Relaxed surfaces of CdGa2O4 (Fd-3m)

Miller indices refer to the conventional cell with roughly a = 8.6 Å. A slab's termination, or an adsorbate's site, needn't be the most stable one. Unless it was free, the lattice is the bulk crystal's, which may come from another functional.

A (100) slab (12 Cd, 24 Ga and 48 O atoms), relaxed in r2SCAN:
84
Lattice="8.613 0 0 0 8.613 0 0 0 27.2995" pbc="T T F"
Cd 7.536 1.077 7.606
O 0.31 2.463 7.914
O 6.15 8.303 7.914
O 2.335 0.255 8.104
O 4.125 1.898 8.104
O 6.715 4.487 8.102
O 8.357 6.279 8.102
Ga 2.246 2.183 8.352
Ga 0.029 4.4 8.351
Ga 6.43 6.367 8.351
Ga 4.214 8.583 8.352
O 2.016 4.171 8.456
O 4.444 6.596 8.456
Cd 5.345 3.268 9.127
Cd 1.114 7.498 9.127
O 1.913 2.273 10.295
O 0.117 4.068 10.294
O 6.342 6.698 10.294
O 4.547 8.493 10.295
Ga 2.182 4.338 10.353
Ga 4.278 6.428 10.353
O 8.453 0.165 10.525
O 6.62 1.988 10.525
Ga 8.61 2.154 10.579
O 4.179 4.428 10.565
O 2.28 6.338 10.565
Ga 6.463 8.612 10.579
Cd 3.23 1.077 11.471
Cd 7.536 5.383 11.476
O 2.308 4.464 12.376
O 4.152 6.303 12.376
O 6.631 0.171 12.491
O 8.442 1.983 12.491
Ga 4.301 4.298 12.536
Ga 2.158 6.468 12.536
Ga 6.432 2.165 12.598
Ga 0.028 8.601 12.598
O 4.453 2.292 12.747
O 6.302 4.14 12.71
O 0.158 6.627 12.71
O 2.007 8.474 12.747
Cd 1.143 3.23 13.65
Cd 5.317 7.536 13.65
O 6.302 2.32 14.59
O 4.453 4.168 14.552
O 2.007 6.598 14.552
O 0.158 8.446 14.59
Ga 6.432 4.294 14.702
Ga 0.028 6.472 14.702
Ga 4.301 2.162 14.764
O 8.442 4.477 14.808
O 6.631 6.289 14.808
Ga 2.158 8.605 14.764
O 4.152 0.157 14.924
O 2.308 1.996 14.924
Cd 7.536 1.077 15.823
Cd 3.23 5.383 15.828
O 2.28 0.121 16.734
O 4.179 2.032 16.734
Ga 8.61 4.305 16.72
Ga 6.463 6.461 16.72
O 6.62 4.472 16.774
O 8.453 6.295 16.774
Ga 4.278 0.032 16.947
Ga 2.182 2.122 16.947
O 0.117 2.392 17.006
O 1.913 4.187 17.005
O 4.547 6.579 17.005
O 6.342 8.375 17.006
Cd 5.345 3.192 18.173
Cd 1.114 7.575 18.173
O 2.016 2.289 18.843
O 4.444 8.477 18.843
Ga 6.43 0.093 18.949
Ga 0.029 2.06 18.949
Ga 2.246 4.277 18.947
Ga 4.214 6.489 18.947
O 8.357 0.181 19.198
O 6.715 1.972 19.198
O 4.125 4.562 19.196
O 2.335 6.204 19.196
O 0.31 3.997 19.385
O 6.15 6.77 19.385
Cd 7.536 5.383 19.694

A (100) slab (6 Cd, 12 Ga and 24 O atoms), relaxed in r2SCAN with the first 14 atoms held:
42
Lattice="6.0903 0 0 0 6.0903 0 0 0 26.3785" pbc="T T F"
O 3.265 3.045 11.497
O 5.87 3.045 11.497
Ga 4.568 1.523 11.652
Ga 4.568 4.568 11.652
O 3.265 0 11.808
O 5.87 0 11.808
Cd 1.523 3.045 12.729
O 4.568 1.303 13.65
O 4.568 4.788 13.65
Ga 0 0 13.805
Ga 3.045 0 13.805
O 1.523 1.303 13.961
O 1.523 4.788 13.961
Cd 4.568 3.045 14.882
O 0.342 0 7.243
O 2.703 0 7.243
Ga 1.523 1.507 7.506
O 0.259 3.045 7.489
O 2.786 3.045 7.489
Ga 1.523 4.583 7.506
Cd 4.568 0 8.206
O 1.523 1.774 9.443
O 1.523 4.317 9.443
Ga 3.083 3.045 9.453
Ga 6.053 3.045 9.453
O 4.568 1.708 9.654
O 4.568 4.383 9.654
Cd 1.523 0 10.551
O 0.218 0 15.874
O 2.827 0 15.874
Ga 1.523 1.503 15.91
Ga 1.523 4.588 15.91
O 0.251 3.045 16.104
O 2.795 3.045 16.104
Cd 4.568 0 17.179
Ga 3.124 3.045 17.997
Ga 6.011 3.045 17.997
O 1.523 1.797 18.097
O 1.523 4.293 18.097
O 4.568 1.812 18.319
O 4.568 4.278 18.319
Cd 1.523 0 19.175

A (311) slab (8 Cd, 16 Ga and 32 O atoms), relaxed in r2SCAN with the first 22 atoms held:
56
Lattice="6.0903 0 0 -3.0452 10.0997 0 0 0 24.7677" pbc="T T F"
Ga 1.523 2.295 10.577
Ga 0 7.345 10.577
Ga 3.045 7.345 10.577
Cd 4.568 0.459 10.901
O -1.523 8.59 10.992
O 1.523 8.457 11.273
O 0.22 3.606 11.367
O 2.825 3.606 11.367
Ga 1.523 5.05 11.875
O 0.22 6.493 12.384
O 2.825 6.493 12.384
O 1.523 1.643 12.478
O 4.568 1.51 12.759
Cd -1.523 9.641 12.849
Ga 0 2.754 13.174
Ga 3.045 2.754 13.174
Ga 1.523 7.804 13.174
Cd -1.523 5.968 13.498
O 1.523 3.999 13.588
O 4.568 3.866 13.87
O 0.22 9.115 13.964
O 2.825 9.115 13.964
O 2.989 6.505 7.036
O 4.528 0.587 7.341
Cd 1.571 8.554 7.444
O 1.47 0.612 7.539
Ga 3.068 1.643 8.034
Ga -0.099 1.651 8.03
Ga -1.805 7.115 8.138
O 4.542 2.915 8.245
Cd 2.084 4.977 8.237
O -0.285 8.123 8.538
O 1.579 2.982 8.566
O 3.15 8.43 8.913
Ga -1.561 9.713 9.296
O 2.796 0.945 9.822
O 0.221 1.053 9.837
O -1.596 6.191 9.793
O 1.504 6.112 10.052
Cd 4.594 3.983 10.156
Ga 4.516 0.373 14.576
O -0.224 1.788 14.976
O 3.261 1.885 15.041
O 1.45 7.097 15.006
O -1.956 6.725 15.462
Ga 4.652 3.184 15.684
Cd 1.829 5.057 15.682
Ga 3.07 8.279 15.677
Cd 1.514 1.133 16.029
Ga 0.152 8.195 16.133
O -1.479 9.172 16.341
O 1.615 9.429 16.277
O -0.015 4.184 16.368
O 3.568 4.32 16.749
Ga -1.13 5.629 16.816
O -0.015 6.893 17.43

A (331) slab (12 Cd, 24 Ga and 48 O atoms), relaxed in r2SCAN with the first 31 atoms held:
84
Lattice="6.0903 0 0 3.0452 13.2736 0 0 0 26.2329" pbc="T T F"
O 1.523 0.248 11.142
O 4.568 0.551 11.071
Cd 4.568 5.938 11.139
Ga 4.568 11.527 11.386
Cd 1.523 3.842 11.633
O 4.568 9.532 11.63
O 7.613 9.229 11.702
O 3.265 2.643 11.916
O 5.87 2.643 11.916
Ga 3.045 0.699 12.374
Ga 6.09 0.699 12.374
Ga 7.613 7.335 12.374
O 3.265 12.028 12.832
O 5.87 12.028 12.832
O 1.523 5.441 13.047
O 4.568 5.139 13.118
Cd 7.613 10.828 13.115
Ga 4.568 3.144 13.362
O 4.568 1.149 13.606
Cd 4.568 8.733 13.609
O 1.523 0.846 13.678
O 2.825 7.533 13.892
O 6.31 7.533 13.892
Ga 3.045 5.589 14.35
Ga 6.09 5.589 14.35
Ga 4.568 12.226 14.35
O 3.265 3.644 14.808
O 5.87 3.644 14.808
O 4.568 10.332 15.022
Cd 1.523 2.445 15.091
O 7.613 10.029 15.094
O 4.568 3.723 7.276
O 4.568 0.173 7.419
Ga 4.568 1.892 7.698
O 4.568 12.309 7.678
Cd 4.568 7.271 7.791
O 2.918 6.051 8.121
O 6.217 6.051 8.121
Ga 3.155 4.249 8.587
Ga 5.981 4.249 8.587
Ga 4.568 10.906 8.697
Cd 1.523 0.771 8.891
O 3.158 2.286 8.981
O 5.977 2.286 8.981
O 4.568 9.034 8.989
O 7.613 8.646 9.124
Cd 7.613 12.366 9.229
Ga 7.613 6.706 9.263
O 1.523 4.528 9.577
O 4.568 4.264 9.899
O 3.169 11.052 10.031
O 5.966 11.052 10.031
Ga 2.981 9.087 10.369
Ga 6.154 9.087 10.369
Ga 4.568 2.381 10.461
O 2.83 7.145 10.883
O 6.306 7.145 10.883
Ga 7.613 8.015 15.243
Cd 4.568 0.125 15.4
O 1.523 6.036 15.644
O 4.568 5.717 15.746
O 3.265 12.356 15.955
O 5.871 12.356 15.955
Ga 3.106 10.451 16.343
Ga 6.029 10.451 16.343
Ga 4.568 3.847 16.35
O 2.892 8.51 16.693
O 6.244 8.51 16.693
O 4.568 1.818 16.791
O 1.523 1.446 16.936
Cd 4.568 7.293 17.122
Ga 4.568 12.768 17.504
O 4.568 10.846 17.662
O 3.148 3.767 17.763
O 5.987 3.767 17.763
Cd 1.523 5.264 17.78
O 7.613 10.457 17.797
Ga 3.051 1.945 17.887
Ga 6.084 1.945 17.887
Ga 7.613 8.574 18.023
O 0.14 0.31 18.729
O 2.905 0.31 18.729
Cd 7.613 12.305 18.798
O 7.613 7.088 18.952

A (210) slab (12 Cd, 24 Ga and 48 O atoms), relaxed in r2SCAN with the first 30 atoms held:
84
Lattice="8.613 0 0 -4.3065 9.6297 0 0 0 25.6628" pbc="T T F"
Cd 1.077 0.481 10.769
O 4.151 3.782 11.042
O 1.998 8.875 11.181
Ga 2.153 3.852 11.251
O -1.998 8.458 11.32
Ga 0 8.667 11.251
O 0.156 3.921 11.459
Cd 3.23 7.222 11.732
O 4.462 0.893 12.005
O -1.998 5.987 12.144
Ga 6.46 0.963 12.214
Ga 0 5.778 12.214
O 1.998 5.569 12.283
O -0.156 1.033 12.422
Cd 5.383 4.333 12.695
O -0.156 7.634 12.968
O 1.998 3.098 13.107
O 6.615 2.68 13.246
Ga 0 2.889 13.177
Ga -2.153 7.704 13.177
O 4.462 7.773 13.385
Cd 3.23 1.444 13.658
O 0.156 4.745 13.931
Ga 0 0 14.139
O 6.615 0.209 14.07
Ga 2.153 4.815 14.139
O -2.309 9.421 14.209
O 4.151 4.884 14.348
Cd 1.077 8.185 14.621
O -0.156 1.856 14.894
O -0.647 6.717 7.088
O 1.913 1.061 7.492
O 6.862 1.069 7.608
O 4.494 5.944 7.602
Ga -2.257 6.139 7.655
Cd -1.016 9.001 7.722
Ga 0.048 1.179 7.754
O 0.424 2.985 8.163
Ga 2.248 2.734 8.486
O 4.136 2.944 8.539
Cd 0.932 6.166 8.53
O 2.312 7.841 8.475
Ga 4.127 7.59 8.662
O -2.527 7.741 8.687
Ga 6.418 0.013 9.128
Ga 4.268 4.756 9.224
O -2.244 5.067 9.247
O 4.126 9.484 9.206
O 2.287 4.654 9.392
O 4.458 0.071 9.47
Cd -1.054 3.333 9.653
Ga 4.378 1.944 10.219
O 4.486 6.506 10.232
O 2.346 2.115 10.344
Ga -2.139 6.748 10.33
O 6.315 1.772 10.438
O -0.142 6.795 10.496
Ga 6.447 1.899 14.981
Ga 4.332 6.739 15.027
O 4.448 2.109 15.247
O 2.379 6.555 15.166
O -2.323 6.93 15.188
Cd -1.001 5.256 15.601
O 4.484 8.563 16.008
Ga -2.183 8.794 15.981
Ga 4.292 3.843 16.12
O 2.33 4.044 16.121
O 6.338 3.602 16.191
O -0.272 8.613 16.4
O 6.044 0.848 16.717
Ga 4.13 1.04 16.827
Cd 0.915 2.459 16.792
Ga 2.213 5.856 16.937
O 2.31 0.771 16.958
O 4.196 5.659 16.981
O 0.358 5.666 17.236
Ga 6.362 2.46 17.723
Cd 3.269 9.283 17.678
O 4.512 2.678 17.865
Ga 0.147 7.413 17.856
Cd -2.88 6.482 18.029
O 2.02 7.478 18.026
O -0.639 1.893 18.288
O -1.376 7.497 18.83
